Relaxed structures: F-43m ZnS(110) on Pnma CaTiO3(010)

3 cells of ZnS(110) on 2 of CaTiO3(010), with [001] along [001]; the film is strained by −0.1% and −4.4% in the plane and +1.4% along its normal. The learned potential PET-MAD placed the film on the substrate, for up to three pairs of terminations. DFT then relaxed up to 6 Å on each side of the interface, with the rest of the substrate held and the rest of the film rigid, and the same atoms of each slab alone.

The interface (20 Ca, 60 O, 30 S, 20 Ti and 30 Zn atoms), relaxed in r2SCAN+rVV10:
160
Lattice="5.3625 0 0 0 10.8882 0 0 0 50.4" pbc="T T F"
O 3.027 2.587 6.776
O 5.021 5.307 6.776
O 3.027 8.031 6.776
O 5.021 10.751 6.776
Ca 2.774 0.259 6.986
Ca 5.277 2.984 6.986
Ca 2.774 5.703 6.986
Ca 5.277 8.428 6.986
O 1.096 1.595 8.393
O 1.587 4.319 8.392
O 1.096 7.04 8.393
O 1.587 9.763 8.392
Ti 0.003 0.055 8.628
Ti 2.682 2.776 8.627
Ti 0.003 5.499 8.628
Ti 2.682 8.22 8.627
O 3.775 1.091 8.941
O 4.27 3.814 8.94
O 3.775 6.536 8.941
O 4.27 9.259 8.94
O 0.396 0.098 10.587
Ca 5.337 2.506 10.613
O 2.286 2.821 10.588
Ca 2.708 5.226 10.613
O 0.396 5.543 10.587
Ca 5.337 7.95 10.613
O 2.286 8.265 10.588
Ca 2.708 10.671 10.613
O 3.803 1.143 12.17
O 4.24 3.865 12.17
O 3.803 6.587 12.17
O 4.24 9.309 12.17
Ti 0 0 12.474
Ti 2.681 2.722 12.474
Ti 0 5.444 12.474
Ti 2.681 8.166 12.474
O 1.122 1.579 12.778
O 1.559 4.302 12.778
O 1.122 7.024 12.778
O 1.559 9.746 12.778
Ca 2.637 0.225 14.38
O 3.089 2.623 14.38
Ca 0.044 2.947 14.38
O 4.954 5.345 14.38
Ca 2.637 5.669 14.38
O 3.089 8.067 14.38
Ca 0.044 8.391 14.38
O 4.954 10.789 14.38
O 1.122 1.579 15.98
O 1.559 4.302 15.98
O 1.122 7.024 15.98
O 1.559 9.746 15.98
Ti 0 0 16.284
Ti 2.681 2.722 16.284
Ti 0 5.444 16.284
Ti 2.681 8.166 16.284
O 3.803 1.143 16.588
O 4.24 3.865 16.588
O 3.803 6.587 16.588
O 4.24 9.309 16.588
O 0.408 0.099 18.189
Ca 5.319 2.497 18.189
O 2.273 2.821 18.189
Ca 2.725 5.219 18.189
O 0.408 5.543 18.189
Ca 5.319 7.941 18.189
O 2.273 8.265 18.189
Ca 2.725 10.663 18.189
O 4.236 3.899 19.75
O 4.228 9.319 19.75
O 3.823 1.161 19.76
O 3.81 6.613 19.797
Ti 2.671 2.678 20.048
Ti 0.001 5.42 20.083
Ti 2.681 8.149 20.107
Ti 5.362 10.833 20.084
O 1.143 1.57 20.374
O 1.54 4.307 20.379
O 1.14 7.026 20.427
O 1.563 9.737 20.382
O 3.169 2.679 21.918
Ca 0.069 2.975 21.942
Ca 2.628 0.161 22.026
O 4.898 5.359 22.03
Ca 2.62 5.677 22.018
O 4.911 10.688 21.961
O 3.133 8.108 22.086
Ca 0.076 8.325 22.11
O 1.171 1.492 23.292
O 1.49 4.139 23.377
O 1.28 6.84 23.537
O 1.448 9.636 23.529
Ti 2.711 2.788 23.688
Ti 5.314 0.212 23.783
Ti 0.051 5.51 23.864
O 3.775 1.133 23.982
Ti 2.667 8.338 23.961
O 4.164 3.74 24.295
O 4.031 6.628 24.434
O 4.096 9.411 24.452
Zn 4.856 2.994 26.085
S 0.655 0.983 26.157
S 0.866 4.812 26.21
S 1.128 8.283 26.226
Zn 4.838 6.672 26.328
Zn 4.832 9.852 26.33
Zn 2.068 1.035 27.996
S 3.471 2.869 27.984
Zn 2.136 4.726 28.121
S 3.501 10.124 28.147
S 3.548 6.525 28.182
Zn 2.122 8.307 28.253
S 0.855 1.083 29.998
Zn 4.741 2.856 29.963
S 0.838 4.654 30.031
Zn 4.833 6.475 30.081
S 0.799 8.331 30.093
Zn 4.803 10.181 30.051
Zn 2.116 1.06 31.959
S 3.515 2.874 31.959
Zn 2.116 4.689 31.959
S 3.515 6.504 31.959
Zn 2.116 8.318 31.959
S 3.515 10.133 31.959
S 0.833 1.06 33.884
Zn 4.797 2.874 33.885
S 0.833 4.689 33.884
Zn 4.797 6.504 33.885
S 0.833 8.318 33.884
Zn 4.797 10.133 33.885
Zn 2.116 1.06 35.81
S 3.515 2.874 35.809
Zn 2.116 4.689 35.81
S 3.515 6.504 35.809
Zn 2.116 8.318 35.81
S 3.515 10.133 35.809
S 0.833 1.06 37.735
Zn 4.797 2.874 37.735
S 0.833 4.689 37.735
Zn 4.797 6.504 37.735
S 0.833 8.318 37.735
Zn 4.797 10.133 37.735
Zn 2.129 1.066 39.626
Zn 2.129 4.695 39.626
Zn 2.129 8.325 39.626
S 3.536 2.88 39.683
S 3.536 6.51 39.683
S 3.536 10.139 39.683
S 0.826 1.069 41.544
S 0.826 4.699 41.544
S 0.826 8.328 41.544
Zn 4.779 2.884 41.679
Zn 4.779 6.513 41.679
Zn 4.779 10.143 41.679
Zn 2.495 1.071 43.053
Zn 2.495 4.7 43.053
Zn 2.495 8.329 43.053
S 3.619 2.884 43.66
S 3.619 6.514 43.66
S 3.619 10.143 43.66

The strained slab of F-43m ZnS(110) alone (30 S and 30 Zn atoms), relaxed in r2SCAN+rVV10:
60
Lattice="5.3625 0 0 0 10.8882 0 0 0 30.72" pbc="T T F"
S 0.958 1.063 6.535
S 0.958 4.693 6.535
S 0.958 8.322 6.535
Zn 5.186 2.878 7.139
Zn 5.187 6.507 7.14
Zn 5.187 10.137 7.14
Zn 2.113 1.062 8.525
Zn 2.113 4.691 8.525
Zn 2.113 8.32 8.525
S 3.525 2.876 8.659
S 3.525 6.506 8.659
S 3.525 10.135 8.659
S 0.873 1.058 10.525
S 0.873 4.687 10.525
S 0.873 8.316 10.525
Zn 4.826 2.872 10.579
Zn 4.826 6.502 10.579
Zn 4.826 10.131 10.579
Zn 2.129 1.053 12.475
S 3.528 2.867 12.474
Zn 2.129 4.682 12.475
S 3.528 6.497 12.474
Zn 2.129 8.311 12.475
S 3.528 10.126 12.474
S 0.847 1.053 14.399
Zn 4.811 2.867 14.4
S 0.847 4.682 14.399
Zn 4.811 6.497 14.4
S 0.847 8.311 14.399
Zn 4.811 10.126 14.4
Zn 2.129 1.053 16.325
S 3.528 2.867 16.325
Zn 2.129 4.682 16.325
S 3.528 6.497 16.325
Zn 2.129 8.311 16.325
S 3.528 10.126 16.325
S 0.847 1.053 18.25
Zn 4.811 2.867 18.25
S 0.847 4.682 18.25
Zn 4.811 6.497 18.25
S 0.847 8.311 18.25
Zn 4.811 10.126 18.25
Zn 2.143 1.059 20.141
Zn 2.143 4.688 20.141
Zn 2.143 8.318 20.141
S 3.55 2.873 20.198
S 3.55 6.503 20.198
S 3.55 10.132 20.198
S 0.84 1.062 22.059
S 0.84 4.692 22.059
S 0.84 8.321 22.059
Zn 4.793 2.877 22.194
Zn 4.793 6.506 22.194
Zn 4.793 10.136 22.194
Zn 2.508 1.064 23.568
Zn 2.508 4.693 23.568
Zn 2.508 8.322 23.568
S 3.632 2.877 24.175
S 3.632 6.507 24.175
S 3.632 10.136 24.175

The interface (20 Ca, 60 O, 30 S, 20 Ti and 30 Zn atoms), relaxed in r2SCAN+rVV10:
160
Lattice="5.3625 0 0 0 10.8882 0 0 0 50.4" pbc="T T F"
O 3.849 1.16 6.702
O 4.197 3.883 6.699
O 3.849 6.605 6.702
O 4.197 9.327 6.699
Ti 5.262 0.09 7.058
Ti 2.783 2.813 7.058
Ti 5.262 5.534 7.058
Ti 2.783 8.257 7.058
O 1.206 1.425 7.223
O 1.479 4.148 7.225
O 1.206 6.869 7.223
O 1.479 9.592 7.225
Ca 2.592 0.178 8.727
Ca 0.092 2.899 8.727
Ca 2.592 5.622 8.727
Ca 0.092 8.343 8.727
O 3.115 2.633 8.864
O 4.931 5.353 8.863
O 3.115 8.077 8.864
O 4.931 10.797 8.863
O 1.131 1.59 10.439
O 1.552 4.312 10.44
O 1.131 7.034 10.439
O 1.552 9.756 10.44
Ti 2.668 2.653 10.779
Ti 0.013 5.375 10.78
Ti 2.668 8.098 10.779
Ti 0.013 10.819 10.78
O 3.813 1.172 11.082
O 4.233 3.894 11.083
O 3.813 6.616 11.082
O 4.233 9.338 11.083
O 0.408 0.099 12.649
Ca 5.319 2.497 12.649
O 2.273 2.821 12.649
Ca 2.725 5.219 12.649
O 0.408 5.543 12.649
Ca 5.319 7.941 12.649
O 2.273 8.265 12.649
Ca 2.725 10.663 12.649
O 3.803 1.143 14.25
O 4.24 3.865 14.25
O 3.803 6.587 14.25
O 4.24 9.309 14.25
Ti 0 0 14.554
Ti 2.681 2.722 14.554
Ti 0 5.444 14.554
Ti 2.681 8.166 14.554
O 1.122 1.579 14.858
O 1.559 4.302 14.858
O 1.122 7.024 14.858
O 1.559 9.746 14.858
Ca 2.637 0.225 16.459
O 3.089 2.623 16.459
Ca 0.044 2.947 16.459
O 4.954 5.345 16.459
Ca 2.637 5.669 16.459
O 3.089 8.067 16.459
Ca 0.044 8.391 16.459
O 4.954 10.789 16.459
O 1.122 1.579 18.06
O 1.559 4.302 18.06
O 1.122 7.024 18.06
O 1.559 9.746 18.06
Ti 0 0 18.364
Ti 2.681 2.722 18.364
Ti 0 5.444 18.364
Ti 2.681 8.166 18.364
O 3.803 1.143 18.668
O 4.24 3.865 18.668
O 3.803 6.587 18.668
O 4.24 9.309 18.668
Ca 5.334 2.492 20.192
O 2.258 2.837 20.212
Ca 2.715 5.228 20.229
Ca 2.72 10.642 20.239
O 0.411 0.046 20.271
O 0.405 5.586 20.294
Ca 5.333 7.963 20.254
O 2.291 8.265 20.276
O 3.833 1.122 21.808
O 4.262 3.847 21.785
O 3.771 6.516 21.904
O 4.266 9.307 21.943
Ti 5.341 0.047 22.138
Ti 2.689 2.787 22.173
Ti 5.337 5.473 22.186
Ti 2.697 8.19 22.302
O 1.162 1.531 22.36
O 1.545 4.306 22.443
O 1.076 7.01 22.574
O 1.538 9.734 22.566
Ca 5.29 2.845 23.717
Ca 2.649 0.341 23.937
O 3.096 2.595 23.922
Ca 2.691 5.658 23.942
O 3.185 7.992 24.03
Ca 0.011 8.518 23.956
O 4.912 0.144 24.183
O 4.883 5.108 24.177
Zn 5.271 0.689 26.073
Zn 5.242 4.694 26.089
S 1.073 2.686 26.218
S 1.362 6.395 26.338
S 1.435 9.884 26.294
Zn 0.262 8.162 27.085
Zn 2.45 2.685 28.041
S 3.948 0.9 28.058
S 3.934 4.474 28.07
Zn 2.55 6.236 28.282
Zn 2.558 10.034 28.287
S 3.869 8.136 28.397
Zn 5.156 0.927 30.059
S 1.271 2.688 30.081
Zn 5.156 4.452 30.059
S 1.218 6.276 30.156
Zn 5.261 8.131 30.231
S 1.217 9.989 30.151
S 3.914 0.873 32.05
S 3.914 4.503 32.05
S 3.914 8.132 32.05
Zn 2.515 2.688 32.05
Zn 2.515 6.317 32.05
Zn 2.515 9.947 32.05
Zn 5.196 0.873 33.975
S 1.233 2.688 33.975
Zn 5.196 4.503 33.975
S 1.233 6.317 33.975
Zn 5.196 8.132 33.975
S 1.233 9.947 33.975
S 3.914 0.873 35.9
Zn 2.515 2.688 35.9
S 3.914 4.503 35.9
Zn 2.515 6.317 35.9
S 3.914 8.132 35.9
Zn 2.515 9.947 35.9
Zn 5.196 0.873 37.825
S 1.233 2.688 37.825
Zn 5.196 4.503 37.825
S 1.233 6.317 37.825
Zn 5.196 8.132 37.825
S 1.233 9.947 37.825
Zn 2.529 2.694 39.716
Zn 2.529 6.324 39.716
Zn 2.529 9.953 39.716
S 3.935 0.879 39.774
S 3.935 4.509 39.774
S 3.935 8.138 39.774
S 1.226 2.698 41.634
S 1.226 6.327 41.634
S 1.226 9.956 41.634
Zn 5.179 0.883 41.769
Zn 5.179 4.512 41.769
Zn 5.179 8.142 41.769
Zn 2.894 2.699 43.144
Zn 2.894 6.328 43.144
Zn 2.894 9.958 43.144
S 4.018 0.883 43.75
S 4.018 4.513 43.75
S 4.018 8.142 43.75
